Relaxed structures from a DFT study of Sb on Si's site at the perfect 60° dislocation in Si (Fd-3m)

They can include metastable forms and reference structures, such as a clean host or a free molecule. Learned potentials proposed many of the starting structures, and made any amorphous part.

The defect in the dipole's cell (SbSi575, net moment 1 μB), relaxed in r2SCAN:
576
Lattice="18.2425 -18.9558 -1.0481 21.6862 18.9558 0.6063 0 0 15.3992" pbc="T T T"
Si 23.817 -0.396 -0.182
Si 25.949 0.468 -0.177
Si 17.62 -2.762 -0.062
Si 19.834 -16.198 0.009
Si 22.114 -15.397 0.021
Si 20.044 -6.723 0.05
Si 15.471 -3.599 0.006
Si 22.087 -3.561 -0.03
Si 24.29 -2.736 -0.001
Si 15.499 -15.434 0.066
Si 15.645 -13.083 0.134
Si 22.278 -13.031 0.071
Si 24.55 -12.27 0.111
Si 17.85 -12.25 0.088
Si 17.891 -9.891 0.106
Si 24.593 -9.877 0.109
Si 20.101 -9.085 0.081
Si 13.496 -6.834 0.144
Si 26.838 -6.657 0.127
Si 15.638 -5.951 0.086
Si 22.255 -5.925 0.05
Si 11.292 -3.18 0.141
Si 13.541 -9.152 0.174
Si 26.848 -9.082 0.169
Si 29.088 -5.767 0.193
Si 29.102 -3.311 0.176
Si 11.341 -9.882 0.342
Si 10.886 -0.932 0.329
Si 31.548 -2.625 0.358
Si 9.123 -6.142 0.481
Si 38.806 -0.427 0.514
Si 32.249 -0.32 0.451
Si 34.524 0.398 0.519
Si 6.908 -6.78 0.603
Si 9.137 -3.856 0.587
Si 34.966 2.732 0.729
Si 4.98 -2.742 0.755
Si 30.802 3.844 0.896
Si 33.031 6.768 0.879
Si 5.427 -0.407 0.968
Si 7.702 0.311 1.037
Si 1.148 0.418 0.973
Si 30.814 6.13 1.001
Si 8.399 2.618 1.133
Si 28.595 9.869 1.14
Si 29.056 0.916 1.151
Si 28.646 3.165 1.337
Si 10.838 3.284 1.342
Si 10.841 5.737 1.298
Si 26.438 6.821 1.337
Si 13.091 9.043 1.324
Si 26.396 9.14 1.308
Si 24.295 13.072 1.349
Si 17.675 5.909 1.433
Si 24.294 5.945 1.397
Si 13.093 6.621 1.363
Si 19.886 6.708 1.431
Si 19.835 9.07 1.401
Si 15.343 9.851 1.376
Si 22.044 9.88 1.376
Si 15.394 12.244 1.378
Si 22.09 12.239 1.395
Si 17.664 13.014 1.414
Si 24.447 15.424 1.418
Si 15.62 2.722 1.495
Si 22.307 2.751 1.542
Si 17.827 3.544 1.514
Si 24.454 3.595 1.479
Si 17.848 15.38 1.475
Si 20.123 16.189 1.479
Si 13.97 -0.46 1.673
Si 20.533 -0.412 1.727
Si 16.108 0.385 1.662
Si 22.71 0.409 1.735
Si 27.19 -0.284 1.756
Si 18.769 -15.396 1.945
Si 18.746 -3.57 1.881
Si 25.539 -3.499 1.945
Si 14.369 -2.81 1.925
Si 20.927 -2.759 1.872
Si 16.537 -16.24 1.969
Si 18.937 -13.037 2.002
Si 21.174 -12.235 1.996
Si 21.221 -9.869 2.006
Si 16.796 -9.099 2.036
Si 23.458 -9.08 2.023
Si 16.734 -6.746 2.011
Si 23.417 -6.701 1.985
Si 18.918 -5.929 1.967
Si 25.65 -5.884 2.025
Si 12.357 -3.909 2.046
Si 27.779 -2.603 2.017
Si 14.583 -12.265 2.067
Si 14.612 -9.928 2.095
Si 27.974 -9.927 2.112
Si 30.231 -6.627 2.14
Si 12.432 -6.191 2.122
Si 32.517 -5.886 2.245
Si 10.237 -9.163 2.305
Si 32.644 -3.501 2.287
Si 34.989 -2.763 2.348
Si 31.179 0.712 2.269
Si 10.226 -6.863 2.366
Si 35.516 -0.436 2.438
Si 8.118 -2.95 2.547
Si 37.78 0.381 2.456
Si 5.859 -5.959 2.552
Si 5.93 -3.632 2.648
Si 33.969 3.61 2.671
Si 10.84 -0.9 2.774
Si 31.763 2.937 2.761
Si 34.063 5.942 2.774
Si 2.189 -0.394 2.899
Si 4.473 0.411 2.937
Si 8.562 -0.667 2.957
Si 4.957 2.746 2.994
Si 29.719 6.83 2.976
Si 29.697 9.133 3.036
Si 7.3 3.466 3.059
Si 7.421 5.856 3.093
Si 27.553 6.052 3.242
Si 9.708 6.595 3.198
Si 11.96 9.895 3.221
Si 25.306 9.94 3.226
Si 12.147 2.621 3.322
Si 14.286 5.869 3.308
Si 16.519 6.686 3.346
Si 23.187 6.735 3.319
Si 16.482 9.065 3.311
Si 23.133 9.088 3.295
Si 18.719 9.855 3.326
Si 18.77 12.222 3.337
Si 25.338 12.266 3.259
Si 21.008 13.029 3.332
Si 25.56 2.805 3.416
Si 14.394 3.487 3.385
Si 21.171 3.559 3.446
Si 27.649 3.726 3.369
Si 21.005 5.917 3.363
Si 21.188 15.388 3.393
Si 23.427 16.225 3.373
Si 12.685 0.302 3.501
Si 18.989 2.748 3.461
Si 17.216 -0.426 3.629
Si 19.378 0.401 3.621
Si 23.925 -0.387 3.68
Si 26.091 0.496 3.681
Si 22.102 -3.554 3.813
Si 17.624 -2.768 3.794
Si 24.316 -2.736 3.835
Si 19.833 -16.195 3.859
Si 15.481 -15.434 3.901
Si 22.11 -15.389 3.87
Si 22.277 -13.026 3.919
Si 17.848 -12.251 3.935
Si 20.102 -9.084 3.929
Si 20.046 -6.72 3.896
Si 15.636 -5.958 3.941
Si 22.259 -5.921 3.895
Si 15.479 -3.604 3.85
Si 11.215 -3 3.856
Si 15.639 -13.08 3.972
Si 24.548 -12.265 3.958
Si 17.89 -9.892 3.954
Si 24.594 -9.874 3.955
Si 26.848 -9.078 4.015
Si 13.509 -6.875 4.049
Si 26.839 -6.653 3.969
Si 29.087 -5.765 4.031
Si 29.086 -3.314 3.978
Si 13.544 -9.185 4.053
Si 11.338 -9.907 4.197
Si 31.509 -2.638 4.19
Si 32.073 -0.304 4.207
Si 9.133 -6.096 4.319
Si 34.417 0.407 4.324
Si 6.918 -6.753 4.445
Si 9.129 -3.797 4.412
Si 38.813 -0.434 4.366
Si 5.008 -2.743 4.621
Si 34.939 2.731 4.561
Si 33.02 6.74 4.736
Si 1.133 0.424 4.817
Si 30.81 3.784 4.769
Si 5.53 -0.419 4.858
Si 30.805 6.084 4.862
Si 7.874 0.291 4.974
Si 8.432 2.626 4.993
Si 28.599 9.894 4.984
Si 26.426 6.861 5.131
Si 26.393 9.172 5.128
Si 10.854 3.294 5.199
Si 10.847 5.744 5.15
Si 24.295 5.952 5.237
Si 13.096 6.63 5.211
Si 13.088 9.055 5.166
Si 15.341 9.854 5.226
Si 22.045 9.88 5.228
Si 15.391 12.246 5.224
Si 22.092 12.239 5.248
Si 24.302 13.068 5.21
Si 15.61 2.72 5.342
Si 28.723 2.987 5.322
Si 24.443 3.6 5.322
Si 17.673 5.905 5.284
Si 19.885 6.705 5.284
Si 19.835 9.069 5.252
Si 17.661 13.012 5.263
Si 17.833 15.375 5.313
Si 24.467 15.422 5.281
Si 20.111 16.186 5.324
Si 22.299 2.757 5.383
Si 17.824 3.538 5.365
Si 13.838 -0.505 5.496
Si 16.005 0.373 5.497
Si 22.706 0.413 5.544
Si 20.544 -0.413 5.554
Si 18.749 -3.573 5.73
Si 20.929 -2.76 5.712
Si 27.25 -0.31 5.673
Si 16.522 -16.236 5.811
Si 18.761 -15.4 5.793
Si 21.17 -12.238 5.847
Si 23.412 -6.706 5.834
Si 18.925 -5.931 5.817
Si 12.285 -3.74 5.809
Si 25.533 -3.51 5.79
Si 14.371 -2.813 5.763
Si 27.779 -2.635 5.837
Si 18.933 -13.041 5.851
Si 14.601 -12.279 5.922
Si 21.217 -9.871 5.855
Si 16.801 -9.097 5.886
Si 23.455 -9.085 5.871
Si 16.742 -6.743 5.861
Si 12.384 -6.065 5.938
Si 25.646 -5.892 5.871
Si 14.63 -9.953 5.955
Si 27.975 -9.922 5.959
Si 30.23 -6.62 5.981
Si 10.24 -9.145 6.145
Si 32.516 -5.875 6.09
Si 32.644 -3.485 6.121
Si 10.217 -6.842 6.206
Si 34.988 -2.757 6.189
Si 35.475 -0.424 6.245
Si 31.379 0.655 6.222
Si 37.759 0.385 6.285
Si 5.877 -5.954 6.408
Si 8.179 -2.95 6.421
Si 29.099 0.885 6.4
Si 5.974 -3.623 6.513
Si 34.013 3.619 6.533
Si 31.824 2.938 6.633
Si 34.08 5.946 6.629
Si 2.169 -0.39 6.726
Si 4.434 0.423 6.745
Si 4.957 2.751 6.835
Si 29.711 6.851 6.814
Si 8.764 -0.725 6.915
Si 7.3 3.482 6.899
Si 7.42 5.867 6.937
Si 29.7 9.151 6.876
Si 9.708 6.602 7.045
Si 27.578 3.896 7.132
Si 27.505 6.179 7.058
Si 23.14 9.087 7.146
Si 11.961 9.9 7.069
Si 25.324 9.914 7.086
Si 25.356 12.252 7.115
Si 12.149 2.589 7.18
Si 25.555 2.816 7.246
Si 14.39 3.477 7.236
Si 14.282 5.861 7.155
Si 21.014 5.916 7.213
Si 16.515 6.681 7.195
Si 23.198 6.734 7.169
Si 16.479 9.061 7.157
Si 18.715 9.853 7.175
Si 18.767 12.219 7.184
Si 21.003 13.026 7.18
Si 21.18 15.385 7.234
Si 23.412 16.23 7.211
Si 18.994 2.747 7.311
Si 21.177 3.556 7.299
Si 17.215 -0.421 7.444
Si 12.748 0.275 7.425
Si 23.812 -0.395 7.512
Si 19.391 0.4 7.451
Si 25.942 0.47 7.478
Si 17.62 -2.762 7.637
Si 19.834 -16.198 7.707
Si 22.114 -15.397 7.72
Si 20.043 -6.724 7.748
Si 22.254 -5.926 7.745
Si 15.471 -3.599 7.706
Si 22.083 -3.562 7.657
Si 24.285 -2.735 7.663
Si 15.498 -15.434 7.765
Si 15.645 -13.083 7.833
Si 22.278 -13.031 7.769
Si 17.85 -12.25 7.787
Si 24.55 -12.27 7.81
Si 17.89 -9.892 7.805
Si 24.593 -9.877 7.806
Si 20.101 -9.086 7.779
Si 13.496 -6.834 7.844
Si 26.838 -6.657 7.814
Si 15.638 -5.951 7.785
Si 29.103 -3.31 7.797
Si 11.292 -3.18 7.842
Si 13.541 -9.152 7.873
Si 26.848 -9.082 7.864
Si 29.087 -5.766 7.878
Si 11.342 -9.882 8.041
Si 31.547 -2.623 8.045
Si 10.886 -0.932 8.03
Si 32.246 -0.318 8.143
Si 9.123 -6.142 8.181
Si 38.807 -0.427 8.207
Si 34.522 0.398 8.213
Si 6.908 -6.781 8.303
Si 9.137 -3.856 8.287
Si 34.965 2.732 8.427
Si 4.98 -2.742 8.454
Si 30.803 3.845 8.592
Si 33.031 6.768 8.578
Si 5.428 -0.407 8.667
Si 7.703 0.311 8.736
Si 1.148 0.418 8.67
Si 30.814 6.131 8.7
Si 29.054 0.922 8.844
Si 8.399 2.619 8.831
Si 28.595 9.869 8.84
Si 28.647 3.169 9.036
Si 10.838 3.285 9.04
Si 10.841 5.737 8.994
Si 26.439 6.821 9.036
Si 13.091 9.043 9.005
Si 26.396 9.139 9.008
Si 24.295 13.072 9.048
Si 17.676 5.909 9.132
Si 24.295 5.942 9.095
Si 13.093 6.621 9.056
Si 19.886 6.708 9.13
Si 19.835 9.07 9.1
Si 15.342 9.852 9.072
Si 22.044 9.879 9.076
Si 15.393 12.246 9.066
Si 22.09 12.238 9.094
Si 17.664 13.015 9.111
Si 24.447 15.424 9.116
Si 15.62 2.721 9.194
Si 22.307 2.752 9.24
Si 17.828 3.544 9.214
Si 24.456 3.59 9.173
Si 17.847 15.38 9.15
Si 20.122 16.19 9.17
Si 13.971 -0.46 9.373
Si 20.532 -0.412 9.424
Si 27.155 -0.232 9.428
Si 16.109 0.385 9.361
Si 22.706 0.41 9.429
Si 27.669 -2.553 9.525
Si 18.772 -15.395 9.644
Si 18.748 -3.57 9.579
Si 25.483 -3.512 9.623
Si 14.37 -2.81 9.625
Si 20.93 -2.76 9.566
Si 16.541 -16.238 9.667
Si 18.938 -13.037 9.7
Si 21.174 -12.236 9.695
Si 21.219 -9.87 9.704
Si 16.796 -9.099 9.735
Si 23.455 -9.084 9.72
Si 16.734 -6.746 9.711
Si 23.41 -6.705 9.683
Si 18.918 -5.929 9.666
Si 25.646 -5.895 9.712
Si 12.358 -3.909 9.746
Si 14.584 -12.265 9.766
Si 14.613 -9.928 9.794
Si 27.972 -9.932 9.806
Si 30.246 -6.656 9.805
Si 12.432 -6.191 9.822
Si 32.527 -5.896 9.944
Si 32.691 -3.511 9.944
Si 10.237 -9.164 10.005
Si 35.022 -2.763 10.037
Si 31.18 0.714 9.962
Si 10.226 -6.863 10.066
Si 35.526 -0.432 10.129
Si 8.117 -2.95 10.247
Si 37.787 0.383 10.151
Si 5.859 -5.959 10.252
Si 5.929 -3.631 10.348
Si 33.969 3.611 10.369
Si 10.84 -0.899 10.475
Si 31.761 2.941 10.46
Si 34.062 5.942 10.473
Si 2.188 -0.395 10.597
Si 4.472 0.411 10.636
Si 8.562 -0.667 10.657
Si 4.956 2.745 10.693
Si 29.719 6.829 10.676
Si 29.697 9.133 10.736
Si 7.299 3.464 10.758
Si 7.42 5.854 10.791
Si 27.552 6.052 10.942
Si 9.707 6.59 10.895
Si 11.966 9.872 10.912
Si 25.306 9.94 10.926
Si 12.146 2.621 11.021
Si 14.285 5.87 11.004
Si 16.519 6.685 11.044
Si 23.188 6.732 11.018
Si 16.482 9.064 11.007
Si 23.134 9.086 10.994
Si 18.719 9.855 11.025
Si 18.771 12.222 11.033
Si 25.338 12.266 10.959
Si 21.008 13.029 11.03
Si 25.559 2.809 11.118
Si 14.393 3.488 11.083
Si 21.172 3.559 11.146
Si 27.65 3.726 11.069
Si 21.006 5.917 11.062
Si 21.186 15.388 11.087
Si 23.425 16.225 11.07
Si 12.685 0.302 11.201
Si 18.99 2.747 11.161
Si 17.217 -0.425 11.329
Si 19.38 0.4 11.322
Si 23.912 -0.383 11.38
Si 26.075 0.497 11.383
Si 22.095 -3.556 11.514
Si 17.628 -2.768 11.494
Si 24.306 -2.731 11.536
Si 19.833 -16.196 11.559
Si 15.493 -15.425 11.6
Si 22.109 -15.392 11.57
Si 22.274 -13.03 11.619
Si 17.851 -12.248 11.634
Si 20.103 -9.084 11.628
Si 20.046 -6.72 11.595
Si 15.637 -5.958 11.641
Si 22.259 -5.922 11.595
Si 15.482 -3.604 11.55
Si 11.214 -3 11.555
Si 15.643 -13.073 11.671
Si 24.544 -12.274 11.657
Si 17.891 -9.889 11.653
Si 24.583 -9.886 11.655
Si 26.839 -9.105 11.715
Si 13.509 -6.875 11.748
Si 26.802 -6.687 11.67
Si 29.088 -5.95 11.736
Sb 29.114 -3.285 11.659
Si 13.545 -9.185 11.753
Si 11.338 -9.906 11.897
Si 31.751 -2.585 11.901
Si 32.124 -0.242 11.908
Si 9.132 -6.096 12.019
Si 34.46 0.43 12.025
Si 6.917 -6.753 12.145
Si 9.129 -3.797 12.112
Si 38.815 -0.434 12.065
Si 5.005 -2.743 12.321
Si 34.954 2.75 12.261
Si 33.021 6.74 12.436
Si 1.134 0.424 12.516
Si 30.809 3.785 12.47
Si 5.529 -0.419 12.558
Si 30.805 6.085 12.562
Si 7.873 0.29 12.674
Si 8.431 2.625 12.693
Si 28.598 9.893 12.684
Si 10.846 5.742 12.85
Si 26.426 6.861 12.832
Si 26.392 9.172 12.828
Si 10.853 3.293 12.899
Si 24.295 5.949 12.939
Si 13.097 6.625 12.91
Si 13.092 9.048 12.865
Si 15.344 9.848 12.925
Si 22.045 9.88 12.927
Si 15.399 12.238 12.924
Si 22.092 12.24 12.947
Si 24.301 13.068 12.91
Si 15.609 2.721 13.042
Si 28.722 2.987 13.024
Si 24.445 3.596 13.03
Si 17.672 5.905 12.984
Si 19.885 6.705 12.984
Si 19.834 9.069 12.952
Si 17.667 13.008 12.962
Si 17.844 15.371 13.012
Si 24.463 15.423 12.981
Si 20.117 16.185 13.023
Si 22.299 2.757 13.084
Si 17.824 3.538 13.065
Si 13.838 -0.505 13.196
Si 16.005 0.374 13.197
Si 20.544 -0.413 13.257
Si 22.706 0.414 13.252
Si 18.753 -3.573 13.432
Si 20.934 -2.76 13.419
Si 27.232 -0.275 13.393
Si 16.525 -16.233 13.512
Si 18.764 -15.399 13.494
Si 21.171 -12.239 13.547
Si 23.407 -6.709 13.536
Si 18.926 -5.93 13.517
Si 12.286 -3.74 13.509
Si 25.492 -3.52 13.506
Si 14.372 -2.813 13.462
Si 18.933 -13.04 13.551
Si 14.602 -12.278 13.623
Si 21.216 -9.872 13.556
Si 16.802 -9.097 13.586
Si 23.454 -9.088 13.573
Si 16.743 -6.743 13.561
Si 12.384 -6.065 13.638
Si 25.644 -5.901 13.583
Si 14.631 -9.952 13.655
Si 27.972 -9.928 13.664
Si 30.246 -6.652 13.718
Si 27.688 -2.586 13.702
Si 10.24 -9.146 13.845
Si 32.529 -5.887 13.791
Si 10.217 -6.843 13.905
Si 32.696 -3.499 13.87
Si 35.024 -2.757 13.901
Si 31.387 0.659 13.932
Si 35.487 -0.42 13.953
Si 37.767 0.387 13.987
Si 5.876 -5.954 14.107
Si 8.178 -2.949 14.121
Si 29.106 0.887 14.104
Si 5.973 -3.623 14.212
Si 34.015 3.621 14.236
Si 31.824 2.943 14.335
Si 34.08 5.948 14.33
Si 2.168 -0.39 14.427
Si 4.433 0.423 14.446
Si 4.956 2.751 14.535
Si 29.711 6.85 14.515
Si 8.763 -0.725 14.615
Si 7.299 3.48 14.6
Si 7.419 5.864 14.638
Si 29.7 9.151 14.576
Si 9.707 6.596 14.747
Si 27.577 3.896 14.834
Si 27.505 6.178 14.758
Si 23.139 9.088 14.845
Si 11.966 9.875 14.779
Si 25.324 9.915 14.786
Si 25.356 12.252 14.815
Si 12.148 2.59 14.88
Si 14.389 3.478 14.937
Si 14.282 5.862 14.858
Si 21.014 5.916 14.913
Si 16.515 6.68 14.895
Si 23.197 6.735 14.869
Si 16.48 9.059 14.86
Si 18.715 9.852 14.876
Si 18.768 12.218 14.887
Si 21.003 13.026 14.88
Si 21.178 15.385 14.938
Si 23.41 16.23 14.913
Si 18.994 2.747 15.011
Si 25.556 2.813 14.96
Si 21.177 3.556 15
Si 17.215 -0.42 15.145
Si 12.747 0.275 15.124
Si 19.391 0.4 15.153
